Relaxed surfaces of MoTcB4 (Pmmn)

Miller indices refer to the conventional cell with roughly a = 2.9 Å, b = 7.6 Å, c = 5.0 Å. A slab's termination, or an adsorbate's site, needn't be the most stable one. Unless it was free, the lattice is the bulk crystal's, which may come from another functional.

A (001) slab (24 B, 6 Mo and 6 Tc atoms), relaxed in r2SCAN with the first 12 atoms held:
36
Lattice="2.9092 0 0 0 7.584 0 0 0 27.9852" pbc="T T F"
Mo 2.182 1.896 12.314
B 2.182 4.114 12.326
B 2.182 7.262 12.326
B 0.727 0.322 13.166
B 0.727 3.47 13.166
Mo 0.727 5.688 13.178
B 0.727 4.137 14.844
B 0.727 7.238 14.844
Tc 0.727 1.896 14.857
B 2.182 0.345 15.671
B 2.182 3.447 15.671
Tc 2.182 5.688 15.658
Mo 2.182 1.896 7.408
B 2.182 4.101 7.53
B 2.182 7.275 7.53
B 0.727 0.349 8.066
B 0.727 3.443 8.066
Mo 0.727 5.688 8.156
Tc 0.727 1.896 9.825
B 0.727 4.14 9.809
B 0.727 7.236 9.809
B 2.182 0.347 10.644
B 2.182 3.445 10.644
Tc 2.182 5.688 10.612
Mo 2.182 1.896 17.346
B 2.182 4.118 17.352
B 2.182 7.258 17.352
B 0.727 0.323 18.177
B 0.727 3.469 18.177
Mo 0.727 5.688 18.21
Tc 0.727 1.896 19.842
B 0.727 4.129 19.983
B 0.727 7.246 19.983
B 2.182 0.375 20.454
B 2.182 3.417 20.454
Tc 2.182 5.688 20.509

A (101) slab (40 B, 10 Mo and 10 Tc atoms), relaxed in r2SCAN:
60
Lattice="5.8053 0 0 0 7.584 0 0 0 25.5076" pbc="T T F"
Mo 1.445 1.896 7.446
Tc 4.335 1.896 7.507
B 4.316 4.119 7.543
B 4.316 7.257 7.543
B 1.464 4.161 7.58
B 1.464 7.215 7.58
B 5.796 0.324 7.977
B 5.796 3.468 7.977
B 2.889 0.356 8.086
B 2.889 3.436 8.086
Tc 2.904 5.688 8.183
Mo 5.774 5.688 8.159
Mo 0.022 1.896 9.791
Tc 2.87 1.896 9.828
B 0 4.13 9.833
B 2.891 4.13 9.838
B 0 7.245 9.833
B 2.891 7.246 9.838
Mo 4.338 5.688 10.637
B 4.349 0.329 10.65
B 1.441 0.351 10.663
B 1.441 3.441 10.663
B 4.349 3.463 10.65
Tc 1.454 5.688 10.659
Tc 1.425 1.896 12.336
Mo 4.355 1.896 12.346
B 1.44 4.137 12.336
B 4.349 4.117 12.334
B 1.44 7.239 12.336
B 4.349 7.259 12.334
B 2.888 0.325 13.173
B 5.797 0.345 13.171
B 5.797 3.447 13.171
B 2.888 3.467 13.173
Tc 0.007 5.688 13.171
Mo 2.882 5.688 13.161
Tc 5.783 1.896 14.849
B 5.796 4.143 14.845
B 5.796 7.233 14.845
Mo 2.899 1.896 14.871
B 2.888 4.12 14.857
B 2.888 7.255 14.857
B 1.431 0.339 15.675
B 4.346 0.338 15.67
B 1.431 3.453 15.675
B 4.346 3.454 15.67
Mo 1.409 5.688 15.717
Tc 4.366 5.688 15.68
Mo 1.463 1.896 17.348
Tc 4.333 1.896 17.324
B 4.348 4.148 17.421
B 4.348 7.228 17.421
B 1.441 4.116 17.531
B 1.441 7.26 17.531
B 5.773 0.369 17.928
B 5.773 3.423 17.928
B 2.921 0.327 17.965
B 2.921 3.465 17.965
Tc 2.901 5.688 18
Mo 5.792 5.688 18.061

A (012) slab (40 B, 10 Mo and 10 Tc atoms), relaxed in r2SCAN:
60
Lattice="2.9092 0 0 0 15.9782 0 0 0 25.9338" pbc="T T F"
B 2.227 3.861 7.815
B 0.772 11.96 7.803
Mo 0.772 5.523 8.03
Tc 2.227 13.578 8.07
B 2.227 7.261 8.216
B 0.772 15.49 8.197
Mo 2.227 1.586 8.332
Tc 0.772 9.828 8.416
B 0.772 3.33 8.493
B 2.227 11.427 8.543
B 0.772 7.562 9.048
B 2.227 15.509 9.203
B 2.227 8.471 9.589
B 0.772 0.507 9.729
B 0.772 4.574 10.025
B 2.227 12.578 10.039
Tc 2.227 6.273 10.367
Mo 0.772 14.325 10.402
Tc 0.772 2.439 10.737
Mo 2.227 10.452 10.683
B 2.227 4.171 11.052
B 0.772 12.21 11.057
B 2.227 8.33 11.41
B 0.772 0.323 11.516
B 0.772 9.219 12.011
B 2.227 1.257 12.063
B 2.227 5.354 12.43
B 0.772 13.369 12.447
Mo 0.772 7.116 12.739
Tc 2.227 15.102 12.754
Mo 2.227 3.252 13.144
Tc 0.772 11.244 13.129
B 2.227 12.977 13.436
B 0.772 5.013 13.453
B 0.772 9.11 13.82
B 2.227 1.149 13.872
B 2.227 10.045 14.367
B 0.772 2.037 14.473
B 0.772 6.197 14.831
B 2.227 14.135 14.826
Tc 2.227 7.928 15.146
Mo 0.772 15.894 15.2
Tc 0.772 4.095 15.516
Mo 2.227 12.021 15.481
B 0.772 13.768 15.844
B 2.227 5.794 15.858
B 2.227 9.86 16.155
B 0.772 1.897 16.295
B 0.772 10.837 16.681
B 2.227 2.806 16.835
B 0.772 14.918 17.34
B 2.227 7.037 17.39
Tc 2.227 0.539 17.467
Mo 0.772 8.781 17.551
B 0.772 3.107 17.667
B 2.227 10.856 17.686
Tc 0.772 12.768 17.813
Mo 2.227 4.845 17.853
B 0.772 6.507 18.069
B 2.227 14.386 18.081

A (111) slab (40 B, 10 Mo and 10 Tc atoms), relaxed in r2SCAN:
60
Lattice="5.8053 0 0 1.4579 7.9909 0 0 0 25.9434" pbc="T T F"
B 6.078 5.153 7.505
B 5.737 0.869 7.926
B 2.865 0.832 7.976
Mo 2.861 7.238 8.046
B 4.354 5.26 8.15
Tc 5.763 7.223 8.102
Mo 2.899 3.194 8.428
Tc 5.765 3.278 8.422
B 1.403 1.459 8.544
B 4.314 1.489 8.6
B 2.931 5.288 9.212
B 5.86 5.328 9.26
B 1.492 4.385 9.702
B 4.367 4.332 9.776
B 1.455 0.278 10.046
B 4.36 0.266 10.094
Mo 1.471 6.52 10.414
Tc 4.373 6.509 10.431
Mo 1.484 2.395 10.758
Tc 4.336 2.378 10.78
B 5.806 0.645 11.087
B 2.9 0.651 11.102
B 1.477 4.488 11.519
B 4.363 4.509 11.547
B 2.911 3.575 12.094
B 5.823 3.603 12.093
B 1.477 7.475 12.487
B 4.371 7.451 12.476
Tc 2.929 5.71 12.808
Mo 5.817 5.713 12.785
Tc 2.905 1.587 13.173
Mo 5.836 1.584 13.186
B 2.926 7.836 13.492
B 5.823 7.815 13.483
B 2.923 3.715 13.898
B 5.828 3.697 13.899
B 1.472 2.784 14.462
B 4.372 2.807 14.467
B 2.933 6.649 14.876
B 5.83 6.665 14.885
Tc 1.504 4.908 15.223
Mo 4.352 4.912 15.229
Tc 1.465 0.784 15.546
Mo 4.382 0.772 15.554
B 1.481 7.035 15.89
B 4.378 7.04 15.92
B 4.372 2.942 16.26
B 1.473 2.963 16.264
B 2.915 1.983 16.768
B 5.833 1.992 16.797
B 1.478 5.815 17.383
B 4.387 5.854 17.446
Tc 5.839 4.181 17.523
Mo 2.926 4.11 17.582
B 1.462 1.865 17.744
B 4.384 1.89 17.73
Tc 1.483 7.99 17.838
Mo 2.934 0.055 17.933
B 2.909 6.398 18.1
B 5.86 6.342 18.151
